Relaxed point defects in Y2SeS2 (Pnma)

Each is one defect in a periodic cell, named by the atoms that it adds and removes. Nearby atoms may have rearranged, and its site needn't be the most stable one. Unless it was free, the lattice is the bulk crystal's, which may come from another functional.

Se in place of one Y atom (S32Se17Y31, charge +1), relaxed in r2SCAN:
80
Lattice="7.456 -7.8186 0 7.456 7.8186 0 0 0 15.4428" pbc="T T T"
Y 5.555 -4.912 0.637
Y 13.012 -0.964 0.636
Y 5.628 -1.002 0.68
Y 5.628 2.945 0.68
S 8.324 -4.866 1.085
S 8.372 -0.977 1.101
S 8.371 2.924 1.1
S 8.329 6.815 1.081
Se 3.688 0.969 1.383
Se 11.256 -2.957 1.662
Se 3.798 -2.917 1.663
Se 11.237 0.971 1.683
Y 0.996 0.975 3.101
Y 8.49 -2.976 3.193
Y 8.49 0.975 3.22
Y 8.488 4.921 3.196
S 6.301 -4.891 3.366
S 13.762 -0.983 3.362
S 6.273 -0.915 3.372
S 6.272 2.858 3.369
S 10.079 -4.947 4.338
S 2.621 -0.925 4.339
S 10.046 -0.999 4.374
S 10.049 2.942 4.374
Y 4.757 -2.935 4.53
Y 12.215 0.973 4.548
Y 4.759 4.881 4.528
Y 4.778 0.969 4.703
Se 7.51 -6.847 6.045
Se 7.524 -2.931 6.052
Se 7.52 0.973 6.081
Se 7.527 4.876 6.051
S 4.635 -0.995 6.699
S 12.099 -0.99 6.667
S 4.638 2.942 6.693
S 12.098 2.938 6.666
Y 9.279 -4.899 7.045
Y 1.821 -0.977 7.049
Y 9.309 -0.976 7.077
Y 9.309 2.925 7.077
Y 5.625 -2.946 8.389
Y 5.634 0.974 8.402
Y 13.068 0.974 8.365
Y 5.625 4.891 8.389
S 2.822 -2.936 8.788
S 10.278 -2.934 8.783
S 2.816 0.976 8.768
S 10.28 0.974 8.8
Se 7.39 -4.905 9.425
Se 7.409 -0.991 9.402
Se 7.409 2.938 9.402
Se 7.386 6.85 9.424
Y 10.123 -4.888 10.819
Y 2.668 -0.985 10.823
Y 10.164 -0.997 10.916
Y 10.163 2.94 10.918
S 4.848 -2.89 11.126
S 4.866 0.973 11.088
S 12.319 0.975 11.089
S 4.848 4.838 11.125
S 8.588 -2.971 12.114
S 1.22 0.979 12.136
S 8.621 0.972 12.09
S 8.586 4.919 12.113
Y 6.502 -0.966 12.209
Y 6.501 2.916 12.207
Y 6.411 -4.91 12.314
Y 13.864 -0.959 12.312
Se 11.057 -1.059 13.789
Se 3.658 -0.965 13.757
Se 3.66 2.904 13.759
Se 11.056 3.003 13.786
S 13.898 0.973 14.347
S 6.472 -2.89 14.365
S 6.548 0.971 14.375
S 6.471 4.833 14.363
Se 2.455 0.971 14.558
Y 9.359 0.974 14.81
Y 9.228 -2.964 14.867
Y 9.227 4.906 14.865

Se in place of one Y atom (S32Se17Y31, charge -1), loosely relaxed in r2SCAN:
80
Lattice="7.456 -7.8186 0 7.456 7.8186 0 0 0 15.4428" pbc="T T T"
Y 5.517 2.909 0.636
Y 5.595 -4.826 0.7
Y 12.993 -0.976 0.685
Y 5.568 -0.937 0.706
S 8.327 -4.801 1.125
S 8.379 -0.966 1.067
S 8.357 2.951 1.052
S 8.317 6.876 1.123
Se 3.784 -2.902 1.675
Se 11.253 -2.933 1.682
Se 11.267 1.01 1.682
Se 3.826 0.981 1.753
Y 1.085 1.03 3.101
Y 8.474 -2.935 3.168
Y 8.509 0.981 3.17
Y 8.488 4.89 3.189
S 6.299 -4.887 3.411
S 6.348 -0.998 3.386
S 13.777 -0.981 3.383
S 6.344 2.953 3.361
S 10.055 -4.86 4.394
S 2.592 -0.971 4.377
S 10.059 -0.97 4.376
S 10.051 2.938 4.379
Y 4.751 -2.928 4.543
Y 4.774 0.982 4.506
Y 4.764 4.882 4.538
Y 12.231 0.974 4.551
Se 7.543 -6.834 6.057
Se 7.539 -2.938 6.086
Se 7.543 0.969 6.054
Se 7.539 4.883 6.062
S 4.644 -0.99 6.666
S 12.105 -0.983 6.669
S 4.651 2.925 6.668
S 12.096 2.923 6.675
Y 9.312 -4.891 7.095
Y 1.845 -0.971 7.071
Y 9.313 -0.983 7.086
Y 9.297 2.923 7.084
Y 5.643 -2.94 8.37
Y 5.632 0.968 8.362
Y 13.092 0.969 8.378
Y 5.637 4.883 8.368
S 2.837 -2.945 8.788
S 10.295 -2.935 8.807
S 2.833 0.976 8.807
S 10.29 0.972 8.801
Se 7.401 -4.906 9.433
Se 7.41 -0.982 9.396
Se 7.392 2.921 9.398
Se 7.409 6.831 9.387
Y 2.728 -1.022 10.857
Y 10.187 -0.973 10.933
Y 10.151 2.914 10.92
Y 10.244 -4.839 10.973
S 4.877 -2.904 11.08
S 4.888 0.956 11.064
S 12.334 0.976 11.091
S 4.897 4.939 11.07
S 1.113 0.985 12.004
S 8.6 -2.936 12.094
S 8.603 0.976 12.096
S 8.586 4.863 12.067
Y 6.389 -4.85 12.285
Y 13.933 -0.984 12.333
Y 6.485 -0.947 12.259
Y 6.373 2.95 12.311
Se 3.651 -0.971 13.734
Se 3.716 2.893 13.717
Se 11.105 -0.992 13.797
Se 11.107 2.964 13.791
Se 1.398 0.205 14.231
S 6.515 -2.878 14.371
S 6.56 0.966 14.384
S 13.908 1.024 14.359
S 6.529 4.902 14.399
Y 9.373 -3.055 14.789
Y 9.355 0.979 14.807
Y 9.28 4.98 14.771

Se in place of one Y atom (S32Se17Y31, charge -3), relaxed in r2SCAN:
80
Lattice="7.456 -7.8186 0 7.456 7.8186 0 0 0 15.4428" pbc="T T T"
Y 5.574 -0.959 0.619
Y 5.553 2.923 0.586
Y 5.625 -4.874 0.68
Y 13.075 -0.974 0.689
S 8.379 -4.768 0.974
S 8.376 -0.953 1.001
S 8.367 2.885 0.978
S 8.381 6.72 1.005
Se 3.832 -2.928 1.59
Se 11.263 -2.922 1.576
Se 3.908 0.993 1.595
Se 11.277 0.982 1.627
Y 8.35 4.833 3.02
Y 8.507 -2.988 3.101
Y 8.558 0.949 3.141
S 6.354 -4.851 3.34
S 6.36 -0.962 3.338
S 6.35 2.982 3.307
S 13.743 -1.074 3.361
S 10.05 -0.966 4.328
S 10.038 2.882 4.305
S 10.111 -4.635 4.381
Se 2.297 0.442 4.462
Y 12.351 0.976 4.49
Y 4.933 -2.992 4.556
S 2.572 -1.783 4.615
Y 4.933 1.081 4.554
Y 4.737 4.928 4.567
Se 7.558 1.01 6.045
Se 7.52 -2.92 6.082
Se 7.386 4.896 6.14
Se 7.26 -6.772 6.288
S 12.025 -0.957 6.684
S 4.671 -0.912 6.681
S 4.637 2.913 6.703
S 12.032 2.99 6.674
Y 9.275 -4.936 6.988
Y 9.287 -0.962 7.044
Y 1.733 -0.887 7.047
Y 9.28 3.014 7.006
Y 5.579 -2.889 8.353
Y 5.593 0.991 8.377
Y 12.99 1.016 8.428
Y 5.572 4.902 8.373
S 2.773 -2.867 8.767
S 10.227 -2.947 8.762
S 2.774 1.004 8.803
S 10.216 1.026 8.78
Se 7.333 -4.847 9.448
Se 7.38 -0.957 9.393
Se 7.365 2.954 9.404
Se 7.327 6.862 9.454
Y 10.092 -4.881 10.889
Y 10.129 -0.961 10.883
Y 2.647 -0.947 10.896
Y 10.117 2.961 10.877
S 4.822 -2.911 11.056
S 4.835 0.987 11.059
S 12.264 0.993 11.112
S 4.812 4.895 11.069
S 8.585 0.993 12.047
S 8.573 -2.898 12.054
S 1.108 0.994 12.131
S 8.57 4.898 12.06
Y 6.389 -0.966 12.24
Y 6.388 2.945 12.236
Y 6.396 -4.871 12.264
Y 13.846 -0.964 12.272
Se 11.127 -0.97 13.73
Se 3.631 -0.941 13.733
Se 3.631 2.911 13.726
Se 11.123 2.933 13.73
S 6.521 -2.903 14.313
S 6.557 0.976 14.3
S 6.525 4.877 14.319
S 6.542 -6.844 14.396
Y 9.332 -2.922 14.745
Y 9.359 0.97 14.736
Y 9.345 4.891 14.748
Y 1.865 0.982 14.944

Se in place of one Y atom (S32Se17Y31, charge -2, atomic moments summing to 0.7 μB), relaxed in r2SCAN:
80
Lattice="7.456 -7.8186 0 7.456 7.8186 0 0 0 15.4428" pbc="T T T"
Y 5.563 -0.967 0.635
Y 5.529 2.914 0.598
Y 5.62 -4.873 0.68
Y 13.063 -0.98 0.679
S 8.369 -4.772 0.992
S 8.365 -0.952 1.018
S 8.348 2.878 0.984
S 8.366 6.712 0.996
Se 3.815 -2.933 1.599
Se 11.257 -2.92 1.588
Se 11.269 0.984 1.631
Se 3.868 0.974 1.654
Y 8.324 4.817 2.999
Y 8.47 -2.96 3.105
Y 8.541 0.962 3.151
S 6.323 -4.822 3.349
S 6.329 2.964 3.323
S 13.741 -1.061 3.354
S 6.334 -0.947 3.353
S 10.048 -0.942 4.334
Se 2.153 0.585 4.333
S 10.03 2.926 4.317
S 10.095 -4.567 4.409
Y 12.318 0.981 4.446
Y 4.856 -2.975 4.531
S 2.49 -1.614 4.504
Y 4.901 1.082 4.579
Y 4.747 4.945 4.556
Se 7.507 -2.906 6.082
Se 7.544 1 6.051
Se 7.441 4.889 6.134
Se 7.408 -6.8 6.17
S 4.629 -0.918 6.659
S 12.068 -0.949 6.671
S 4.649 2.914 6.703
S 12.082 2.939 6.654
Y 9.306 -4.876 7.037
Y 9.298 -0.961 7.04
Y 9.294 2.976 7.021
Y 1.795 -0.942 7.111
Y 5.602 -2.905 8.344
Y 5.604 0.984 8.388
Y 13.019 0.992 8.414
Y 5.601 4.894 8.37
S 2.803 -2.905 8.772
S 10.253 -2.925 8.771
S 2.789 1.001 8.807
S 10.242 1.005 8.781
Se 7.355 -4.871 9.41
Se 7.381 -0.966 9.386
Se 7.38 2.941 9.403
Se 7.357 6.858 9.433
Y 10.116 -4.886 10.91
Y 2.67 -0.954 10.929
Y 10.134 -0.971 10.894
Y 10.129 2.944 10.89
S 4.839 -2.922 11.056
S 4.842 0.979 11.068
S 12.292 0.981 11.088
S 4.832 4.888 11.069
S 8.575 -2.919 12.054
S 1.115 0.991 12.131
S 8.581 0.982 12.056
S 8.576 4.891 12.057
Y 6.394 2.935 12.247
Y 6.404 -4.878 12.269
Y 6.395 -0.976 12.251
Y 13.858 -0.975 12.28
Se 11.125 -0.976 13.732
Se 3.627 2.9 13.749
Se 11.123 2.926 13.733
Se 3.63 -0.945 13.754
S 6.519 -2.904 14.322
S 6.543 0.968 14.318
S 6.52 4.858 14.323
S 6.534 -6.842 14.394
Y 9.352 0.965 14.743
Y 9.339 4.884 14.746
Y 9.328 -2.93 14.758
Y 1.841 0.977 14.949

Se in place of one Y atom (S32Se17Y31, charge +2, atomic moments summing to 0.7 μB), relaxed in r2SCAN:
80
Lattice="7.456 -7.8186 0 7.456 7.8186 0 0 0 15.4428" pbc="T T T"
Y 5.533 -4.859 0.687
Y 5.647 -0.996 0.675
Y 12.988 -1.009 0.682
Y 5.646 2.947 0.676
S 8.304 -4.917 1.033
S 8.31 6.874 1.026
S 8.382 -0.989 1.102
S 8.384 2.939 1.099
Se 3.712 0.972 1.413
Se 11.239 -2.985 1.666
Se 3.783 -2.884 1.669
Se 11.245 0.975 1.683
Y 0.988 0.975 3.117
Y 8.494 -2.973 3.207
Y 8.481 0.973 3.23
Y 8.489 4.917 3.212
S 6.31 -4.872 3.37
S 13.768 -1.003 3.365
S 6.275 -0.92 3.37
S 6.276 2.866 3.366
S 10.078 -4.956 4.331
S 2.621 -0.918 4.333
S 10.047 -0.994 4.371
S 10.049 2.938 4.372
Y 4.751 -2.93 4.545
Y 12.226 0.971 4.549
Y 4.751 4.875 4.542
Y 4.794 0.971 4.712
Se 7.516 -6.85 6.045
Se 7.522 4.872 6.048
Se 7.519 -2.93 6.05
Se 7.527 0.971 6.08
S 4.634 -0.989 6.698
S 12.1 -0.99 6.664
S 4.635 2.935 6.695
S 12.099 2.933 6.666
Y 9.279 -4.891 7.047
Y 1.823 -0.987 7.049
Y 9.307 -0.986 7.073
Y 9.307 2.931 7.073
Y 5.621 -2.942 8.382
Y 5.634 0.972 8.406
Y 13.076 0.97 8.356
Y 5.625 4.888 8.384
S 2.822 -2.937 8.79
S 10.278 -2.94 8.788
S 2.805 0.973 8.776
S 10.284 0.971 8.792
Se 7.393 -4.9 9.422
Se 7.41 -0.992 9.399
Se 7.409 2.935 9.401
Se 7.392 6.841 9.427
Y 10.109 -4.898 10.831
Y 2.654 -0.98 10.832
Y 10.16 -0.99 10.887
Y 10.161 2.927 10.887
S 4.842 -2.873 11.12
S 4.853 0.974 11.091
S 12.326 0.973 11.076
S 4.842 4.821 11.122
S 8.609 -2.949 12.121
S 8.627 0.971 12.092
S 8.614 4.889 12.125
Y 6.415 -4.862 12.25
Y 6.508 -0.954 12.2
Y 13.868 -1.003 12.25
S 1.163 0.976 12.201
Y 6.509 2.905 12.201
Se 3.676 -0.96 13.758
Se 11.082 -1.031 13.779
Se 3.676 2.903 13.759
Se 11.09 2.971 13.78
S 13.726 0.981 14.307
S 6.479 -2.9 14.362
S 6.555 0.975 14.377
S 6.48 4.853 14.363
Se 2.516 0.972 14.628
Y 9.347 0.972 14.821
Y 9.244 -2.97 14.87
Y 9.243 4.919 14.874

Y in place of one S atom (S31Se16Y33, charge +1), loosely relaxed in r2SCAN:
80
Lattice="7.456 -7.8186 0 7.456 7.8186 0 0 0 15.4428" pbc="T T T"
Y 5.596 -4.885 0.674
Y 13.049 -0.974 0.675
Y 5.579 -0.948 0.681
Y 5.581 2.904 0.682
S 8.371 -4.884 1.066
S 8.377 -0.965 1.082
S 8.379 2.921 1.084
S 8.371 6.837 1.069
Se 11.271 0.979 1.643
Se 3.809 -2.937 1.662
Se 11.264 -2.926 1.661
Se 3.765 0.978 1.66
Y 8.459 -2.921 3.181
Y 1.005 0.976 3.178
Y 8.442 0.974 3.193
Y 8.457 4.87 3.183
S 6.309 -4.889 3.361
S 6.3 -0.97 3.37
S 13.763 -0.981 3.362
S 6.3 2.921 3.368
S 10.018 -4.874 4.341
S 2.561 -0.988 4.342
S 10.008 -0.962 4.348
S 10.01 2.922 4.35
Y 4.708 -2.927 4.483
Y 4.708 0.98 4.507
Y 12.155 0.981 4.455
Y 4.711 4.884 4.487
Se 7.489 -2.91 6.03
Se 7.49 4.864 6.032
Se 7.509 -6.841 6.056
Se 7.525 0.978 6.08
S 12.038 -1.016 6.6
S 4.58 -0.897 6.635
S 4.581 2.853 6.636
S 12.039 2.966 6.606
Y 9.279 -4.853 7.025
Y 1.821 -1.015 7.027
Y 9.266 -0.993 7.08
Y 9.267 2.944 7.083
Y 12.888 0.973 8.172
Y 5.485 -2.821 8.283
Y 5.489 4.781 8.285
Y 5.657 0.979 8.393
S 10.246 -2.959 8.831
S 2.789 -2.905 8.832
S 2.721 0.978 8.906
S 10.264 0.975 8.861
Se 7.269 -4.672 9.203
Se 7.27 6.627 9.213
Se 7.374 -0.988 9.382
Se 7.375 2.941 9.383
Y 7.98 -6.836 10.364
Y 10.198 -1.011 10.937
Y 10.196 2.963 10.94
S 4.923 -2.931 11.095
Y 2.967 -1.115 11.107
S 4.918 0.975 11.109
S 12.667 0.975 11.052
Y 2.97 3.067 11.108
S 4.923 4.883 11.095
S 8.6 -2.931 12.094
S 8.674 0.978 12.081
S 8.599 4.887 12.095
Y 6.555 -0.93 12.258
Y 6.55 2.886 12.26
Y 6.382 -4.705 12.47
Y 6.378 6.661 12.464
Se 3.675 -0.961 13.833
Se 11.148 -0.97 13.771
Se 3.679 2.913 13.833
Se 11.146 2.926 13.772
S 6.631 -6.844 14.321
S 6.565 -2.868 14.441
S 6.582 0.978 14.377
S 6.563 4.822 14.44
Y 9.362 -2.926 14.816
Y 1.885 0.976 14.786
Y 9.354 0.975 14.816
Y 9.362 4.878 14.816

Y in place of one S atom (S31Se16Y33, charge +3), loosely relaxed in r2SCAN:
80
Lattice="7.456 -7.8186 0 7.456 7.8186 0 0 0 15.4428" pbc="T T T"
Y 5.656 -0.941 0.707
Y 5.654 2.883 0.707
Y 5.483 -4.743 0.804
Y 12.936 -1.125 0.808
S 8.262 -4.984 1
S 8.261 6.927 1.006
S 8.422 -0.975 1.107
S 8.422 2.925 1.11
Se 11.337 0.975 1.643
Se 11.215 -3.041 1.716
Se 3.761 -2.83 1.716
Se 3.873 0.969 1.789
Y 8.432 -2.926 3.248
Y 0.93 0.971 3.244
Y 8.434 4.869 3.25
Y 8.424 0.97 3.257
S 6.284 -4.864 3.42
S 6.319 -0.983 3.4
S 13.735 -1.012 3.422
S 6.316 2.933 3.399
S 9.985 -4.902 4.367
S 2.529 -0.971 4.369
S 10.002 -0.971 4.367
S 10.002 2.922 4.366
Y 4.689 -2.91 4.546
Y 12.136 0.976 4.523
Y 4.726 0.978 4.589
Y 4.691 4.86 4.553
Se 7.461 -6.844 6.113
Se 7.467 -2.92 6.07
Se 7.486 0.975 6.098
Se 7.469 4.867 6.074
S 12.019 -1.022 6.638
S 12.02 2.971 6.638
S 4.555 -0.898 6.67
S 4.555 2.85 6.67
Y 9.255 -4.863 7.054
Y 1.798 -1.008 7.054
Y 9.241 -0.99 7.092
Y 9.243 2.936 7.093
Y 12.841 0.974 8.222
Y 5.475 -2.817 8.29
Y 5.474 4.769 8.292
Y 5.646 0.977 8.433
S 10.225 -2.956 8.847
S 10.208 0.974 8.839
S 10.226 4.905 8.848
S 2.708 0.975 8.943
Se 7.243 -4.651 9.294
Se 7.245 6.604 9.303
Se 7.369 -0.984 9.415
Se 7.371 2.935 9.417
Y 7.969 -6.837 10.347
Y 10.197 -0.975 10.901
Y 10.204 2.915 10.905
S 4.924 -2.884 11.067
Y 2.974 -1.162 11.089
S 4.891 0.973 11.147
S 12.522 0.971 11.065
Y 2.986 3.099 11.089
S 4.917 4.839 11.068
S 8.637 -2.928 12.129
S 8.701 0.978 12.12
S 8.639 4.871 12.132
Y 6.566 -0.903 12.265
Y 6.563 2.858 12.265
Y 6.309 -4.622 12.423
Y 6.304 6.574 12.428
S 7.964 -6.848 12.945
Se 3.726 -1 13.831
Se 11.257 -0.942 13.836
Se 3.725 2.948 13.834
Se 11.252 2.894 13.836
S 6.615 0.975 14.4
S 6.574 -2.881 14.456
S 6.572 4.825 14.457
Y 9.355 -2.953 14.852
Y 9.388 0.976 14.859
Y 9.359 4.898 14.85
Y 2.22 0.969 15.056

Y in place of one S atom (S31Se16Y33, charge +5), loosely relaxed in r2SCAN:
80
Lattice="7.456 -7.8186 0 7.456 7.8186 0 0 0 15.4428" pbc="T T T"
Y 5.587 -4.903 0.702
Y 5.605 -0.977 0.683
Y 13.045 -0.966 0.701
Y 5.605 2.928 0.682
S 8.397 -4.881 1.046
S 0.941 -0.987 1.046
S 8.391 -0.967 1.051
S 8.391 2.917 1.051
Se 3.796 0.975 1.639
Se 3.831 -2.943 1.67
Se 11.287 -2.926 1.67
Se 11.243 0.975 1.674
Y 8.504 -2.904 3.141
Y 1.079 0.976 3.066
Y 8.52 0.975 3.134
Y 8.503 4.854 3.141
S 6.341 -0.961 3.348
S 6.34 2.917 3.347
S 6.393 -4.959 3.428
S 13.85 -0.905 3.428
S 10.061 -4.868 4.263
S 2.607 -1 4.26
S 10.072 -1 4.371
Y 12.126 0.978 4.446
S 10.072 2.952 4.372
Y 4.798 -2.946 4.457
Y 4.733 0.978 4.456
Y 4.799 4.903 4.458
Se 7.473 -2.812 6.024
Se 7.601 0.978 5.964
Se 7.47 4.765 6.023
Se 7.897 -6.842 6.579
S 4.603 -0.926 6.639
S 4.601 2.881 6.641
S 4.698 -4.914 6.655
S 12.154 -0.951 6.653
Y 9.366 -4.55 6.817
Y 1.912 -1.317 6.811
Y 9.33 -0.933 7.066
Y 9.328 2.891 7.068
Y 5.89 0.978 8.138
Y 5.51 -2.842 8.34
Y 5.509 4.795 8.34
Y 12.849 0.976 8.361
S 10.237 -2.892 8.823
S 10.181 0.978 8.824
S 10.237 4.852 8.824
Y 1.24 0.973 9.344
Se 7.32 -4.676 9.471
Se 7.311 -0.958 9.482
Se 7.314 2.913 9.481
Se 7.31 6.632 9.473
S 3.817 0.976 9.932
Y 10.161 -0.897 10.944
Y 10.161 2.851 10.945
S 4.906 -2.968 11.105
S 12.318 0.978 11.077
S 4.903 4.917 11.106
Y 10.258 -4.547 11.213
Y 2.807 -1.32 11.217
S 1.111 0.975 12.028
S 8.556 0.976 12.099
S 8.576 -2.821 12.169
S 8.575 4.776 12.168
Y 6.368 -4.904 12.394
Y 6.503 -1.068 12.369
Y 13.823 -0.963 12.392
Y 6.503 3.021 12.369
Se 11.159 -0.966 13.784
Se 3.749 -0.934 13.767
Se 3.746 2.884 13.764
Se 11.158 2.918 13.784
S 6.526 0.975 14.335
S 6.583 -6.844 14.41
S 6.574 -2.949 14.428
S 6.573 4.897 14.428
Y 1.905 0.976 14.823
Y 9.367 0.976 14.788
Y 9.4 -2.914 14.851
Y 9.4 4.864 14.85

Y in place of one Se atom (S32Se15Y33, charge +3), relaxed in r2SCAN:
80
Lattice="7.456 -7.8186 0 7.456 7.8186 0 0 0 15.4428" pbc="T T T"
Y 5.541 -4.893 0.631
Y 5.604 -1.007 0.642
Y 13 -0.97 0.628
Y 5.602 2.959 0.642
S 8.365 -4.828 0.984
S 8.365 6.784 0.988
S 8.363 -0.996 1.089
S 8.363 2.948 1.09
Se 3.841 0.975 1.604
Se 11.169 0.977 1.571
Se 11.291 -2.922 1.747
Se 3.837 -2.939 1.755
Y 1.255 0.979 2.737
Y 8.501 -2.987 3.173
Y 8.383 0.976 3.17
Y 8.499 4.94 3.18
S 6.306 -0.995 3.378
S 6.305 2.953 3.378
S 6.377 -5.12 3.469
S 13.828 -0.752 3.464
Y 11.726 0.978 4.304
S 9.897 -5.061 4.435
S 9.971 -1.084 4.415
S 2.421 -0.779 4.444
S 9.974 3.039 4.416
Y 4.848 -3.008 4.529
Y 4.712 0.979 4.531
Y 4.833 4.956 4.529
Y 6.934 -6.856 5.651
Se 7.569 -3.104 6.062
Se 7.547 0.978 6.05
Se 7.568 5.054 6.063
S 4.726 -1.037 6.613
S 12.277 -0.742 6.619
S 12.28 2.69 6.617
S 4.727 2.986 6.615
Y 9.261 -0.984 7.114
Y 9.263 2.938 7.117
Y 9.511 -4.865 7.183
Y 2.052 -1 7.186
Y 5.67 -2.978 8.359
Y 5.668 0.977 8.366
Y 5.669 4.926 8.361
Y 12.899 0.98 8.74
S 2.886 -2.998 8.782
S 10.342 -2.863 8.78
S 2.905 0.976 8.822
S 10.188 0.975 8.863
Se 7.42 -4.961 9.323
Se 7.413 6.916 9.321
Se 7.386 -1.008 9.383
Se 7.389 2.961 9.384
Y 10.213 -4.89 10.947
Y 2.753 -0.981 10.949
Y 10.124 -0.985 10.966
Y 10.132 2.935 10.965
S 4.892 -2.96 11.073
S 4.903 0.971 11.091
S 4.894 4.915 11.072
S 12.253 0.974 11.265
S 1.141 0.978 12.045
S 8.588 -2.961 12.063
S 8.564 0.979 12.096
S 8.589 4.908 12.066
Y 6.439 -4.868 12.295
Y 6.425 -0.98 12.275
Y 13.899 -0.997 12.296
Y 6.42 2.933 12.271
Se 3.68 -1.009 13.769
Se 11.121 -0.974 13.8
Se 11.115 2.926 13.802
Se 3.675 2.96 13.767
S 6.569 -6.841 14.392
S 6.545 -2.942 14.368
S 6.53 0.977 14.394
S 6.547 4.89 14.37
Y 1.925 0.974 14.664
Y 9.344 -2.901 14.76
Y 9.294 0.975 14.788
Y 9.344 4.856 14.765

Y in place of one Se atom (S32Se15Y33, charge +5), loosely relaxed in r2SCAN:
80
Lattice="7.456 -7.8186 0 7.456 7.8186 0 0 0 15.4428" pbc="T T T"
Y 5.512 -4.819 0.641
Y 5.562 -0.932 0.648
Y 12.956 -0.927 0.608
Y 5.539 2.969 0.634
S 8.337 -4.757 0.96
S 8.337 -0.925 1.059
S 8.331 2.994 1.076
S 8.322 6.865 1.07
Se 11.155 1.031 1.613
Se 11.217 -2.886 1.661
Se 3.76 1 1.679
Se 3.775 -2.848 1.806
Y 1.131 1.153 2.812
Y 8.486 -2.866 3.102
Y 8.371 1.005 3.144
Y 8.51 4.888 3.094
S 6.385 -5.071 3.397
S 6.289 -0.972 3.368
S 13.689 -0.889 3.443
S 6.281 2.984 3.357
Y 11.846 1.048 4.307
S 9.968 -4.864 4.376
Y 12.025 -3.006 4.418
S 9.949 -0.95 4.363
S 10.027 3.05 4.399
Y 4.963 -3.084 4.528
Y 4.727 1.019 4.517
S 2.119 -0.446 4.752
Y 7.078 7.269 5.88
Se 7.581 -3.082 6.039
Se 7.543 0.995 6.041
Se 7.628 4.74 6.037
S 4.869 -1.096 6.545
S 12.077 -0.916 6.641
S 12.27 2.686 6.604
S 4.688 2.943 6.614
Y 9.198 -1.019 7.089
Y 9.398 2.79 7.134
Y 9.462 -4.837 7.156
Y 2.414 -1.225 7.338
Y 5.756 -3.008 8.385
Y 5.71 0.974 8.37
Y 5.595 4.833 8.392
Y 12.85 1.028 8.646
S 10.298 -2.944 8.788
S 2.913 0.921 8.753
Se 7.445 6.994 8.836
S 10.179 0.892 8.878
S 10.429 4.655 8.862
Se 7.45 -5.001 9.327
Se 7.4 -1.004 9.392
Se 7.418 2.97 9.382
Y 10.174 -4.895 10.959
Y 10.136 -0.992 10.972
Y 10.137 2.911 11.043
S 4.927 -2.91 11.102
Y 2.827 -0.974 11.064
S 4.889 1.011 11.075
S 4.914 4.991 11.064
S 12.29 0.997 11.219
S 1.106 0.93 12.02
S 8.556 4.976 12.032
S 8.575 -2.95 12.061
S 8.558 0.98 12.103
Y 6.433 -4.836 12.302
Y 6.439 -0.941 12.293
Y 6.407 2.968 12.267
Y 13.854 -0.947 12.401
Se 3.653 2.983 13.747
Se 3.664 -0.951 13.812
Se 11.111 -0.918 13.793
Se 11.091 2.987 13.814
S 6.54 -6.778 14.413
S 6.516 -2.875 14.38
S 6.507 1.033 14.388
S 6.524 4.927 14.393
Y 9.326 -2.858 14.734
Y 1.887 1.031 14.702
Y 9.284 1.032 14.786
Y 9.313 4.924 14.77
